Relaxed structures from a DFT study of the rock-salt TiC(001) / fcc Cu(111) junction

They can include metastable forms and reference structures, such as a clean host or a free molecule. Learned potentials proposed many of the starting structures, and made any amorphous part.

The stack (15 C, 25 Cu and 15 Ti atoms), relaxed in r2SCAN under constraints:
55
Lattice="4.3534 0 0 -2.1767 6.4061 0 0 0 33" pbc="T T F"
C 0 0 6.5
Ti 2.177 0 6.5
Ti 0 2.135 6.5
C 2.177 2.135 6.5
C 0 4.271 6.5
Ti 2.177 4.271 6.5
Ti 0 0 8.668
C 2.177 0 8.668
C 0 2.135 8.668
Ti 2.177 2.135 8.668
Ti 0 4.271 8.668
C 2.177 4.271 8.668
Ti 2.177 0.001 10.823
Ti 0 2.136 10.821
C 2.177 2.136 10.824
C 0 4.272 10.833
Ti 2.177 4.27 10.823
C -2.176 6.405 10.833
C 0 2.136 12.989
Ti 2.178 2.136 12.968
Ti 0.002 4.277 12.967
C 2.178 4.278 13.017
Ti -2.175 6.401 12.967
C 0.001 6.4 13.017
Ti 0 2.135 15.037
Ti 2.176 0.01 15.101
C 2.182 2.135 15.142
Ti 2.177 4.26 15.101
C 0.006 0.016 15.241
C 0.006 4.254 15.241
Cu 2.247 2.136 17.142
Cu 0.119 0.682 17.229
Cu 0.116 3.586 17.232
Cu 2.33 4.706 17.674
Cu 0.157 5.97 17.673
Cu -0.639 2.128 19.246
Cu 1.534 0.892 19.462
Cu 1.534 3.364 19.457
Cu -0.577 4.659 19.599
Cu 1.599 6.007 19.604
Cu 3.023 0.879 21.543
Cu 0.829 2.132 21.523
Cu 3.022 3.381 21.539
Cu 0.877 4.682 21.582
Cu -1.299 5.985 21.583
Cu 0.154 0.85 23.608
Cu 2.33 2.132 23.608
Cu 0.154 3.413 23.608
Cu 2.33 4.694 23.608
Cu 0.154 5.975 23.608
Cu 1.63 0.85 25.667
Cu -0.546 2.132 25.667
Cu 1.63 3.413 25.667
Cu -0.546 4.694 25.667
Cu 1.63 5.975 25.667

The stack (15 C, 25 Cu and 15 Ti atoms), relaxed in r2SCAN under constraints:
55
Lattice="4.3534 0 0 -2.1767 6.4061 0 0 0 33" pbc="T T F"
C 0 0 6.5
Ti 2.177 0 6.5
Ti 0 2.135 6.5
C 2.177 2.135 6.5
C 0 4.271 6.5
Ti 2.177 4.271 6.5
Ti 0 0 8.668
C 2.177 0 8.668
C 0 2.135 8.668
Ti 2.177 2.135 8.668
Ti 0 4.271 8.668
C 2.177 4.271 8.668
C 0 0 10.824
Ti 2.177 0 10.821
Ti 0 2.134 10.823
C 2.177 2.136 10.833
C 0 4.27 10.834
Ti 2.177 4.271 10.823
C 0 2.143 13.015
Ti 2.176 2.141 12.968
Ti 0 4.266 12.965
C 2.177 4.265 13.019
C 0 6.405 12.989
Ti 2.177 6.405 12.968
Ti 2.178 0.001 15.037
C 4.351 0 15.143
Ti 0.001 2.124 15.096
Ti 2.178 4.28 15.106
C 2.173 2.118 15.23
C -0.004 4.286 15.254
Cu 4.304 0.03 17.146
Cu 2.088 1.491 17.221
Cu -0.091 4.993 17.247
Cu -0.122 2.615 17.66
Cu 2.055 3.878 17.687
Cu 2.845 0.044 19.254
Cu 0.673 1.282 19.455
Cu -1.505 5.218 19.47
Cu 2.788 2.568 19.599
Cu 0.604 3.92 19.604
Cu 1.376 0.045 21.528
Cu 3.537 1.293 21.543
Cu 1.36 5.198 21.545
Cu 1.329 2.594 21.583
Cu -0.85 3.897 21.585
Cu 4.229 0.044 23.611
Cu 2.052 1.325 23.611
Cu -0.125 2.606 23.611
Cu 2.052 3.887 23.611
Cu -0.125 5.168 23.611
Cu 2.752 0.044 25.67
Cu 0.575 1.325 25.67
Cu 2.752 2.606 25.67
Cu 0.575 3.887 25.67
Cu -1.601 5.168 25.67

The stack (15 C, 25 Cu and 15 Ti atoms), relaxed in r2SCAN under constraints:
55
Lattice="4.3534 0 0 -2.1767 6.4061 0 0 0 33" pbc="T T F"
C 0 0 6.5
Ti 2.177 0 6.5
Ti 0 2.135 6.5
C 2.177 2.135 6.5
C 0 4.271 6.5
Ti 2.177 4.271 6.5
Ti 0 0 8.668
C 2.177 0 8.668
C 0 2.135 8.668
Ti 2.177 2.135 8.668
Ti 0 4.271 8.668
C 2.177 4.271 8.668
C 0 0 10.835
Ti 2.177 0.001 10.817
Ti 0 2.135 10.816
C 2.176 2.135 10.831
C 0 4.271 10.835
Ti 2.177 4.27 10.817
C -0.002 2.135 12.999
Ti 2.173 2.135 12.958
Ti 0.001 4.274 12.952
C 2.177 4.275 13.011
Ti -2.176 6.402 12.951
C 0.001 6.402 13.011
Ti -0.009 2.136 15.044
Ti 2.185 0.005 15.072
Ti 2.185 4.266 15.072
C 2.167 2.135 15.236
C 0.001 0.008 15.321
C 0.001 4.263 15.319
Cu 1.392 2.152 17.22
Cu 3.446 0.865 17.262
Cu -0.899 3.435 17.259
Cu 1.043 4.763 17.315
Cu -1.137 5.948 17.317
Cu 1.901 0.855 19.303
Cu -0.246 2.152 19.289
Cu 1.903 3.45 19.301
Cu -0.319 4.725 19.386
Cu 1.856 5.987 19.388
Cu 0.413 0.871 21.389
Cu 2.589 2.149 21.366
Cu 0.413 3.428 21.388
Cu 2.58 4.707 21.421
Cu 0.403 5.998 21.422
Cu 3.287 0.868 23.452
Cu 1.11 2.149 23.452
Cu -1.067 3.43 23.452
Cu 1.11 4.711 23.452
Cu -1.067 5.993 23.452
Cu 1.81 0.868 25.511
Cu -0.367 2.149 25.511
Cu 1.81 3.43 25.511
Cu -0.367 4.711 25.511
Cu 1.81 5.993 25.511

The stack (15 C, 24 Cu and 15 Ti atoms), relaxed in r2SCAN under constraints:
54
Lattice="4.3534 0 0 -2.1767 6.4061 0 0 0 33" pbc="T T F"
C 0 0 6.5
Ti 2.177 0 6.5
Ti 0 2.135 6.5
C 2.177 2.135 6.5
C 0 4.271 6.5
Ti 2.177 4.271 6.5
Ti 0 0 8.668
C 2.177 0 8.668
C 0 2.135 8.668
Ti 2.177 2.135 8.668
Ti 0 4.271 8.668
C 2.177 4.271 8.668
C 0 0 10.825
Ti 2.177 0.003 10.82
Ti 0 2.133 10.82
C 2.177 2.136 10.825
C 0 4.271 10.842
Ti 2.177 4.271 10.825
C 0 2.149 12.993
Ti 2.177 2.154 12.969
Ti 0 4.271 12.952
C 2.176 4.271 13.049
C 0 6.393 12.993
Ti 2.177 6.388 12.969
Ti 2.176 0.017 15.031
Ti -0.001 2.119 15.031
C -0.001 0.01 15.152
C 2.176 2.127 15.152
Ti 2.176 4.271 15.181
C 0.001 4.271 15.431
Cu 0.001 0.345 17.116
Cu 2.177 1.792 17.115
Cu -0.002 3.113 17.309
Cu 0 5.432 17.31
Cu 2.858 0.44 19.183
Cu 0.681 1.699 19.182
Cu 2.846 3.007 19.237
Cu -1.507 5.538 19.238
Cu 0.707 4.272 19.338
Cu 1.378 0.434 21.287
Cu 3.554 1.699 21.287
Cu 1.381 2.967 21.311
Cu -0.806 4.27 21.314
Cu 1.382 5.573 21.311
Cu -0.097 0.425 23.352
Cu 2.08 1.706 23.352
Cu -0.097 2.988 23.352
Cu 2.08 4.269 23.352
Cu -0.097 5.55 23.352
Cu 2.78 0.425 25.411
Cu 0.603 1.706 25.411
Cu 2.78 2.988 25.411
Cu 0.603 4.269 25.411
Cu -1.573 5.55 25.411

The stack (15 C, 25 Cu and 15 Ti atoms), relaxed in r2SCAN under constraints:
55
Lattice="4.3534 0 0 -2.1767 6.4061 0 0 0 33" pbc="T T F"
C 0 0 6.5
Ti 2.177 0 6.5
Ti 0 2.135 6.5
C 2.177 2.135 6.5
C 0 4.271 6.5
Ti 2.177 4.271 6.5
Ti 0 0 8.668
C 2.177 0 8.668
C 0 2.135 8.668
Ti 2.177 2.135 8.668
Ti 0 4.271 8.668
C 2.177 4.271 8.668
C 0.001 0 10.826
Ti 0.001 2.135 10.823
C 2.178 2.135 10.84
C 0.001 4.271 10.827
Ti 2.178 4.274 10.822
Ti 0.001 6.403 10.822
Ti 0.001 0.01 12.972
C 2.178 0.01 12.999
C 0.001 2.135 13.031
Ti 2.178 2.135 12.953
Ti 0.001 4.259 12.972
C 2.178 4.259 13.001
Ti 0.005 2.134 15.141
Ti 2.179 4.282 15.057
Ti 0.003 6.393 15.052
C -0.001 4.286 15.165
C 2.176 6.39 15.16
C 2.175 2.133 15.367
Cu -0.058 4.626 17.165
Cu 2.122 6.092 17.16
Cu 2.084 0.988 17.408
Cu 2.082 3.35 17.442
Cu -0.111 2.162 17.715
Cu -1.505 4.733 19.33
Cu 0.671 6 19.313
Cu 0.669 0.819 19.512
Cu 0.664 3.503 19.522
Cu 2.784 2.159 19.595
Cu -0.073 4.749 21.502
Cu 2.103 5.991 21.5
Cu 2.129 0.861 21.554
Cu -0.032 2.165 21.557
Cu 2.13 3.47 21.555
Cu 3.598 0.885 23.586
Cu 1.421 2.166 23.586
Cu -0.755 3.447 23.586
Cu 1.421 4.728 23.586
Cu -0.755 6.01 23.586
Cu 0.721 0.885 25.645
Cu 2.898 2.166 25.645
Cu 0.721 3.447 25.645
Cu -1.455 4.728 25.645
Cu 0.721 6.01 25.645

The stack (15 C, 23 Cu and 15 Ti atoms), relaxed in r2SCAN under constraints:
53
Lattice="4.3534 0 0 -2.1767 6.4061 0 0 0 33" pbc="T T F"
C 0 0 6.5
Ti 2.177 0 6.5
Ti 0 2.135 6.5
C 2.177 2.135 6.5
C 0 4.271 6.5
Ti 2.177 4.271 6.5
Ti 0 0 8.668
C 2.177 0 8.668
C 0 2.135 8.668
Ti 2.177 2.135 8.668
Ti 0 4.271 8.668
C 2.177 4.271 8.668
C 0 0 10.828
Ti 0.001 2.135 10.825
C 2.177 2.135 10.83
C 0 4.27 10.828
Ti 2.176 4.271 10.825
Ti 0 6.405 10.825
C 2.176 0.001 13.012
Ti 4.352 0 12.971
C 0.003 2.135 13.015
Ti 2.181 2.135 12.969
Ti -0.002 4.27 12.972
C 2.176 4.269 13.012
Ti 2.17 0.004 15.078
Ti 0.016 2.134 15.082
Ti 2.171 4.265 15.078
C 0.002 0.001 15.165
C 2.175 2.134 15.186
C 0.002 4.268 15.164
Cu 2.515 2.142 17.098
Cu -0.175 4.425 17.084
Cu 1.987 6.247 17.085
Cu 1.084 2.15 19.03
Cu 1.217 4.73 19.028
Cu -0.957 5.971 19.023
Cu 3.306 0.888 19.082
Cu -1.05 3.407 19.082
Cu 0.46 0.86 21.104
Cu 2.616 2.152 21.121
Cu 0.459 3.444 21.105
Cu 2.643 4.722 21.119
Cu 0.465 5.989 21.12
Cu 1.93 0.874 23.161
Cu -0.247 2.155 23.161
Cu 1.93 3.437 23.161
Cu -0.247 4.718 23.161
Cu 1.93 5.999 23.161
Cu 3.406 0.874 25.22
Cu 1.229 2.155 25.22
Cu -0.947 3.437 25.22
Cu 1.229 4.718 25.22
Cu -0.947 5.999 25.22

The stack (15 C, 26 Cu and 15 Ti atoms), relaxed in r2SCAN under constraints:
56
Lattice="4.3534 0 0 -2.1767 6.4061 0 0 0 33" pbc="T T F"
C 0 0 6.5
Ti 2.177 0 6.5
Ti 0 2.135 6.5
C 2.177 2.135 6.5
C 0 4.271 6.5
Ti 2.177 4.271 6.5
Ti 0 0 8.668
C 2.177 0 8.668
C 0 2.135 8.668
Ti 2.177 2.135 8.668
Ti 0 4.271 8.668
C 2.177 4.271 8.668
C 0 -0.001 10.828
Ti 2.176 -0.001 10.825
Ti 0.001 2.135 10.826
C 2.178 2.135 10.826
C 0.001 4.27 10.827
Ti 2.178 4.27 10.826
C 0.003 2.134 13.012
Ti 2.18 2.135 12.971
Ti 0.004 4.269 12.97
C 2.18 4.27 13.012
C -0.004 6.405 13.007
Ti 2.171 6.405 12.969
Ti 0.012 2.133 15.098
C 2.179 2.133 15.148
Ti 2.191 4.271 15.097
Ti -0.023 6.405 15.082
C 0.003 4.271 15.151
C 2.173 6.405 15.166
Cu 2.365 2.116 17.08
Cu 0.227 4.289 17.083
Cu 1.755 6.404 17.095
Cu 1.691 0.001 18.153
Cu 0.216 2.138 18.187
Cu 2.437 4.263 18.186
Cu 3.481 0.023 19.785
Cu 3.233 2.623 20.082
Cu 1.053 3.826 20.063
Cu 1.221 1.28 20.184
Cu -0.963 5.165 20.192
Cu -0.369 1.286 22.098
Cu 1.804 5.153 22.098
Cu 1.849 0.019 22.179
Cu 1.814 2.598 22.165
Cu -0.361 3.844 22.167
Cu 0.346 0.016 24.193
Cu 2.522 1.297 24.193
Cu 0.346 2.578 24.193
Cu 2.522 3.86 24.193
Cu 0.346 5.141 24.193
Cu 3.222 0.016 26.252
Cu 1.046 1.297 26.252
Cu 3.222 2.578 26.252
Cu 1.046 3.86 26.252
Cu -1.131 5.141 26.252

One of the parted halves (15 C and 15 Ti atoms), relaxed in r2SCAN with the first 12 atoms held:
30
Lattice="4.3534 0 0 -2.1767 6.4061 0 0 0 33" pbc="T T F"
C 0 0 6.5
Ti 2.177 0 6.5
Ti 0 2.135 6.5
C 2.177 2.135 6.5
C 0 4.271 6.5
Ti 2.177 4.271 6.5
Ti 0 0 8.668
C 2.177 0 8.668
C 0 2.135 8.668
Ti 2.177 2.135 8.668
Ti 0 4.271 8.668
C 2.177 4.271 8.668
C 0 0 10.834
Ti 2.176 0 10.829
Ti 0 2.135 10.829
C 2.176 2.135 10.834
C 0 4.271 10.834
Ti 2.176 4.271 10.829
C 2.176 0 13.01
Ti 4.353 0 12.98
C 0 2.135 13.01
Ti 2.176 2.135 12.98
Ti -0.001 4.271 12.98
C 2.176 4.271 13.01
Ti 2.176 0 15.091
Ti 0 2.135 15.091
Ti 2.176 4.271 15.091
C 4.353 0 15.194
C 2.176 2.136 15.194
C -0.001 4.271 15.194

One of the parted halves (25 Cu atoms), relaxed in r2SCAN with the first 10 atoms held:
25
Lattice="4.3534 0 0 -2.1767 6.4061 0 0 0 33" pbc="T T F"
Cu 1.93 0.874 23.161
Cu -0.247 2.155 23.161
Cu 1.93 3.437 23.161
Cu -0.247 4.718 23.161
Cu 1.93 5.999 23.161
Cu 3.406 0.874 25.22
Cu 1.229 2.155 25.22
Cu -0.947 3.437 25.22
Cu 1.229 4.718 25.22
Cu -0.947 5.999 25.22
Cu 1.857 0.865 17.022
Cu -0.322 2.145 17.022
Cu 1.854 3.427 17.021
Cu -0.321 4.708 17.022
Cu 1.856 5.989 17.022
Cu 3.331 0.866 19.057
Cu 1.153 2.147 19.056
Cu -1.025 3.428 19.057
Cu 1.152 4.709 19.056
Cu -1.024 5.992 19.056
Cu 0.453 0.87 21.11
Cu 2.631 2.151 21.11
Cu 0.454 3.433 21.109
Cu 2.63 4.713 21.109
Cu 0.453 5.995 21.109
